Relaxed point defects in CdSiPAs (Cc)

Each is one defect in a periodic cell, named by the atoms that it adds and removes. Nearby atoms may have rearranged, and its site needn't be the most stable one. Unless it was free, the lattice is the bulk crystal's, which may come from another functional.

P in place of one Si atom (As24Cd24P25Si23, charge +1), relaxed in r2SCAN:
96
Lattice="-0.0748 8.2124 -10.6892 -0.0748 -8.2124 -10.6892 -12.361 0 -5.4293" pbc="T T T"
Si -10.476 0.976 -24.118
P -12.31 0.834 -22.81
As -8.547 1.191 -22.771
Cd -8.294 -1.092 -21.458
Cd -12.4 3.018 -21.476
Si -4.285 -0.982 -21.412
As -10.583 -1.182 -20.125
As -2.368 -1.186 -20.054
P -6.123 -0.83 -20.098
P -10.236 3.269 -20.1
As -6.495 2.904 -20.049
Si -10.458 -3.099 -18.774
Cd -6.171 -3.005 -18.772
Cd -10.366 1.086 -18.784
Si -10.437 5.085 -18.769
Si -6.314 0.952 -18.733
Cd -2.112 1.097 -18.741
P -12.275 -3.278 -17.459
P -12.268 4.935 -17.46
P -4.039 -3.283 -17.394
As -8.483 -2.904 -17.424
As -0.288 -2.921 -17.364
P -8.179 0.802 -17.405
As -4.394 1.186 -17.391
As -8.505 5.3 -17.428
Cd -8.261 -5.226 -16.071
Si -4.246 -5.092 -16.058
Cd -12.377 -1.092 -16.147
Cd -4.131 -1.093 -16.088
P -8.361 -0.976 -16.092
Cd -8.257 3.035 -16.079
Si -4.246 3.13 -16.065
Cd -12.366 7.119 -16.126
Si -0.153 -0.976 -16.043
As -10.557 -5.304 -14.773
P -10.154 -0.84 -14.797
As -10.545 2.928 -14.769
P -6.075 3.298 -14.752
P -10.194 7.387 -14.774
As -2.318 -5.303 -14.716
P -6.083 -4.938 -14.746
As -6.451 -1.167 -14.734
P -1.973 -0.827 -14.709
As -2.326 2.921 -14.713
As -6.432 7.025 -14.743
Cd -6.185 -7.125 -13.411
Si -6.32 -3.148 -13.399
Cd -10.285 -3.042 -13.44
Cd -2.082 -3.023 -13.395
Si -10.364 1.002 -13.436
Si -2.191 0.985 -13.377
Cd -6.197 1.148 -13.395
Si -6.289 5.098 -13.399
Cd -10.292 5.213 -13.435
Cd -2.075 5.206 -13.387
P -4.016 -7.385 -12.063
P -8.13 -3.289 -12.07
As -4.38 -2.911 -12.07
P -12.209 0.813 -12.146
P -4.028 0.829 -12.071
As -8.465 1.191 -12.054
P -8.123 4.933 -12.09
As -4.36 5.293 -12.053
As -0.255 -7.028 -12.028
As -0.272 1.196 -12.012
Cd -12.314 3.003 -10.789
Cd -4.129 -5.205 -10.722
Si -8.335 -5.103 -10.729
Si -0.118 -5.094 -10.696
Cd -8.216 -1.102 -10.738
Si -4.222 -0.977 -10.724
Cd -4.114 3.016 -10.724
Si -8.321 3.142 -10.732
Si -0.116 3.134 -10.686
P -1.946 -4.927 -9.38
As -10.506 -1.195 -9.422
As -2.294 -1.186 -9.37
P -6.041 -0.82 -9.399
As -6.399 2.926 -9.379
P -10.142 3.293 -9.403
P -1.94 3.283 -9.367
Cd -6.14 -3.005 -8.064
Si -6.253 0.982 -8.05
Cd -10.258 1.088 -8.096
Si -2.144 -3.124 -8.035
Cd -2.038 1.098 -8.041
Si -2.139 5.092 -8.028
P -3.97 -3.279 -6.719
As -0.206 -2.913 -6.695
P -8.087 0.822 -6.746
As -4.324 1.19 -6.707
Cd -4.07 -1.095 -5.383
Si -8.287 -0.98 -5.393
Si -0.061 -0.981 -5.351
P -1.892 -0.825 -4.036
Si -2.107 0.976 -2.686

As in place of one Si atom (As25Cd24P24Si23, charge +1), relaxed in r2SCAN:
96
Lattice="-0.0748 8.2124 -10.6892 -0.0748 -8.2124 -10.6892 -12.361 0 -5.4293" pbc="T T T"
Si -10.473 0.976 -24.113
P -12.307 0.833 -22.806
As -8.544 1.191 -22.77
Cd -8.288 -1.092 -21.46
Cd -12.407 3.013 -21.473
Si -4.281 -0.981 -21.414
As -10.577 -1.192 -20.128
As -2.365 -1.185 -20.055
P -6.116 -0.817 -20.104
As -6.477 2.927 -20.071
P -10.236 3.285 -20.114
Si -10.465 -3.122 -18.792
Cd -6.149 -3.005 -18.805
Si -6.298 0.981 -18.758
Cd -10.379 1.093 -18.817
Si -10.44 5.088 -18.768
Cd -2.111 1.095 -18.733
P -12.268 -3.276 -17.455
As -8.473 -2.99 -17.495
P -8.174 0.887 -17.48
P -12.268 4.933 -17.456
P -4.037 -3.285 -17.399
As -0.286 -2.917 -17.368
As -4.394 1.184 -17.389
As -8.508 5.304 -17.428
Cd -8.266 -5.242 -16.062
Si -4.251 -5.09 -16.056
Cd -12.396 -1.089 -16.144
Cd -4.109 -1.098 -16.092
As -8.348 -0.988 -16.089
Cd -8.251 3.049 -16.079
Si -4.247 3.127 -16.061
Cd -12.363 7.119 -16.125
Si -0.145 -0.977 -16.043
As -10.556 -5.303 -14.764
As -10.54 2.92 -14.768
P -10.193 7.389 -14.771
As -2.328 -5.298 -14.707
P -6.085 -4.935 -14.742
As -6.363 -1.169 -14.659
P -10.241 -0.847 -14.718
P -1.962 -0.826 -14.709
As -2.329 2.919 -14.706
P -6.075 3.298 -14.745
As -6.434 7.024 -14.742
Cd -6.183 -7.127 -13.411
Si -6.294 -3.161 -13.372
Cd -10.296 -3.06 -13.402
Cd -2.072 -3.017 -13.392
Si -10.395 1.009 -13.409
Si -2.186 0.983 -13.374
Cd -6.191 1.166 -13.362
Si -6.29 5.099 -13.395
Cd -10.29 5.209 -13.44
Cd -2.074 5.203 -13.381
P -4.014 -7.385 -12.062
P -8.122 -3.287 -12.066
As -4.357 -2.914 -12.05
P -12.234 0.822 -12.121
P -4.014 0.828 -12.056
As -8.477 1.189 -12.053
P -8.124 4.932 -12.088
As -4.36 5.293 -12.052
As -0.254 -7.025 -12.022
As -0.264 1.196 -12.015
Cd -12.335 3.014 -10.786
Cd -4.105 -5.208 -10.721
Si -8.33 -5.1 -10.732
Si -0.113 -5.091 -10.691
Cd -8.22 -1.101 -10.735
Si -4.222 -0.976 -10.711
Cd -4.105 3.019 -10.723
Si -8.326 3.137 -10.736
Si -0.111 3.132 -10.682
P -1.936 -4.927 -9.368
As -10.509 -1.193 -9.42
As -2.3 -1.186 -9.357
P -6.046 -0.82 -9.394
As -6.399 2.915 -9.391
P -10.156 3.275 -9.419
P -1.936 3.282 -9.365
Cd -6.143 -3 -8.056
Cd -10.259 1.085 -8.092
Si -2.147 -3.124 -8.024
Si -6.255 0.982 -8.048
Cd -2.046 1.101 -8.038
Si -2.136 5.093 -8.03
P -3.976 -3.279 -6.711
As -0.222 -2.913 -6.673
P -8.089 0.818 -6.745
As -4.329 1.19 -6.702
Cd -4.069 -1.095 -5.378
Si -8.288 -0.981 -5.392
Si -0.07 -0.979 -5.337
P -1.898 -0.825 -4.023
Si -2.106 0.98 -2.68

Si in place of one As atom (As23Cd24P24Si25, charge -1), relaxed in r2SCAN:
96
Lattice="-0.0748 8.2124 -10.6892 -0.0748 -8.2124 -10.6892 -12.361 0 -5.4293" pbc="T T T"
Si -10.483 1.026 -24.135
P -12.298 0.804 -22.791
As -8.558 1.182 -22.751
Cd -12.396 3.015 -21.504
Cd -8.296 -1.088 -21.436
Si -4.29 -0.977 -21.4
As -10.587 -1.194 -20.106
As -2.358 -1.182 -20.055
P -6.116 -0.829 -20.079
As -6.479 2.912 -20.078
P -10.233 3.281 -20.116
Si -10.438 -3.126 -18.763
Cd -10.332 1.092 -18.789
Si -10.438 5.085 -18.772
Cd -6.231 -3.017 -18.748
Si -6.329 0.978 -18.739
Cd -2.09 1.109 -18.72
P -12.275 -3.287 -17.47
P -12.268 4.937 -17.454
P -4.051 -3.284 -17.404
As -8.511 -2.928 -17.416
As -0.296 -2.925 -17.362
P -8.162 0.825 -17.426
As -4.396 1.188 -17.393
As -8.51 5.298 -17.422
Si -12.426 -5.084 -16.084
Si -4.264 -5.087 -16.053
Cd -12.346 -1.117 -16.121
Cd -4.155 -1.096 -16.067
Si -8.368 -0.989 -16.087
Cd -8.261 3.014 -16.1
Si -4.255 3.125 -16.056
Cd -12.345 7.144 -16.13
Cd -8.356 -5.222 -16.016
Si -0.156 -0.987 -16.022
Si -10.546 -5.301 -14.765
P -6.102 -4.929 -14.759
P -10.184 -0.848 -14.75
As -10.546 2.914 -14.756
P -10.185 7.387 -14.752
As -2.333 -5.301 -14.714
As -6.438 -1.191 -14.736
P -1.984 -0.829 -14.706
As -2.322 2.915 -14.714
P -6.085 3.28 -14.738
As -6.445 7.026 -14.731
Cd -10.289 -3.118 -13.52
Cd -6.211 -7.101 -13.403
Si -6.297 -3.133 -13.399
Cd -2.074 -3.021 -13.382
Si -10.399 0.966 -13.432
Si -2.183 0.98 -13.37
Cd -6.189 1.087 -13.412
Si -6.294 5.089 -13.396
Cd -10.291 5.205 -13.445
Cd -2.075 5.201 -13.384
P -4.028 -7.386 -12.058
P -8.123 -3.277 -12.081
As -4.365 -2.921 -12.053
P -12.23 0.825 -12.114
P -4.015 0.824 -12.058
As -8.476 1.188 -12.074
P -8.123 4.931 -12.079
As -0.281 -7.007 -12.019
As -0.256 1.18 -12.014
As -4.363 5.295 -12.045
Cd -12.324 3.006 -10.773
Cd -4.111 -5.199 -10.712
Si -8.325 -5.087 -10.746
Cd -8.228 -1.102 -10.749
Si -4.211 -0.988 -10.715
Cd -4.112 3.01 -10.723
Si -8.321 3.122 -10.738
Si -0.105 3.124 -10.688
P -1.941 -4.928 -9.376
As -10.516 -1.182 -9.408
As -2.286 -1.197 -9.364
P -6.041 -0.83 -9.402
As -6.396 2.912 -9.389
P -10.149 3.277 -9.42
P -1.935 3.281 -9.369
Cd -6.149 -3.015 -8.067
Si -6.252 0.97 -8.054
Cd -10.262 1.101 -8.057
Si -2.141 -3.136 -8.019
Cd -2.039 1.087 -8.041
Si -2.146 5.091 -8.028
P -3.979 -3.281 -6.709
As -0.203 -2.902 -6.687
P -8.069 0.832 -6.74
As -4.325 1.19 -6.704
Cd -4.083 -1.095 -5.376
Si -8.298 -0.973 -5.398
Si -0.08 -0.984 -5.339
P -1.911 -0.825 -4.025
Si -2.119 0.977 -2.68

Si in place of one P atom (As24Cd24P23Si25, charge -1), relaxed in r2SCAN:
96
Lattice="-0.0748 8.2124 -10.6892 -0.0748 -8.2124 -10.6892 -12.361 0 -5.4293" pbc="T T T"
Si -10.47 0.984 -24.125
P -12.296 0.829 -22.803
As -8.542 1.188 -22.77
Cd -12.393 3.019 -21.464
Cd -8.288 -1.086 -21.436
Si -4.28 -0.984 -21.41
As -10.574 -1.183 -20.104
As -2.355 -1.191 -20.054
P -6.103 -0.822 -20.096
As -6.452 2.921 -20.094
P -10.213 3.275 -20.108
Si -10.423 -3.122 -18.764
Cd -6.206 -3.012 -18.767
Si -6.304 0.992 -18.761
Cd -10.323 1.091 -18.751
Si -10.434 5.089 -18.776
Cd -2.105 1.1 -18.727
P -12.27 -3.292 -17.481
As -8.479 -2.915 -17.45
P -8.117 0.815 -17.458
P -12.268 4.931 -17.467
P -4.041 -3.278 -17.401
As -0.285 -2.911 -17.359
As -4.39 1.19 -17.394
As -8.511 5.284 -17.415
Cd -8.274 -5.174 -16.1
Si -4.257 -5.09 -16.062
Cd -12.342 -1.102 -16.107
Cd -4.134 -1.097 -16.055
Si -8.359 -0.979 -16.099
Cd -8.277 2.976 -16.094
Si -4.26 3.131 -16.064
Cd -12.354 7.114 -16.132
Si -0.136 -0.974 -16.026
As -6.416 -1.196 -14.755
Si -10.227 -0.852 -14.772
P -10.185 7.386 -14.768
As -10.549 -5.288 -14.748
As -2.346 -5.284 -14.695
P -6.088 -4.929 -14.747
P -1.963 -0.811 -14.711
As -10.552 2.932 -14.745
As -2.336 2.921 -14.719
P -6.091 3.274 -14.744
As -6.436 7.024 -14.74
Cd -10.28 -2.981 -13.456
Cd -6.183 -7.113 -13.414
Si -6.294 -3.119 -13.4
Cd -2.081 -2.992 -13.377
Si -10.424 0.979 -13.405
Si -2.193 0.998 -13.372
Cd -6.214 1.076 -13.409
Si -6.29 5.084 -13.404
Cd -10.287 5.202 -13.446
Cd -2.073 5.196 -13.392
P -4.012 -7.384 -12.055
P -8.118 -3.293 -12.077
P -4.028 0.824 -12.061
P -12.248 0.86 -12.065
As -8.487 1.224 -12.064
P -8.114 4.943 -12.083
As -4.359 5.29 -12.052
As -0.254 -7.025 -12.019
As -4.368 -2.908 -12.048
As -0.274 1.188 -12.026
Cd -8.236 -1.08 -10.787
Cd -4.095 -5.188 -10.732
Si -8.307 -5.088 -10.74
Si -0.101 -5.08 -10.69
Si -4.227 -0.978 -10.704
Cd -12.33 3.034 -10.744
Cd -4.098 3.004 -10.725
Si -8.308 3.138 -10.731
Si -0.096 3.124 -10.688
P -1.929 -4.927 -9.367
As -10.51 -1.188 -9.425
As -2.296 -1.192 -9.378
P -6.068 -0.818 -9.405
As -6.382 2.914 -9.389
P -10.14 3.289 -9.416
P -1.927 3.279 -9.369
Cd -6.159 -3.006 -8.076
Si -6.254 0.981 -8.051
Cd -10.254 1.095 -8.099
Si -2.149 -3.118 -8.021
Cd -2.016 1.078 -8.04
Si -2.136 5.083 -8.025
P -3.993 -3.276 -6.721
As -0.229 -2.916 -6.664
P -8.085 0.835 -6.734
As -4.318 1.187 -6.711
Cd -4.071 -1.093 -5.381
Si -8.286 -0.982 -5.404
Si -0.082 -0.975 -5.341
P -1.905 -0.82 -4.016
Si -2.11 0.988 -2.68
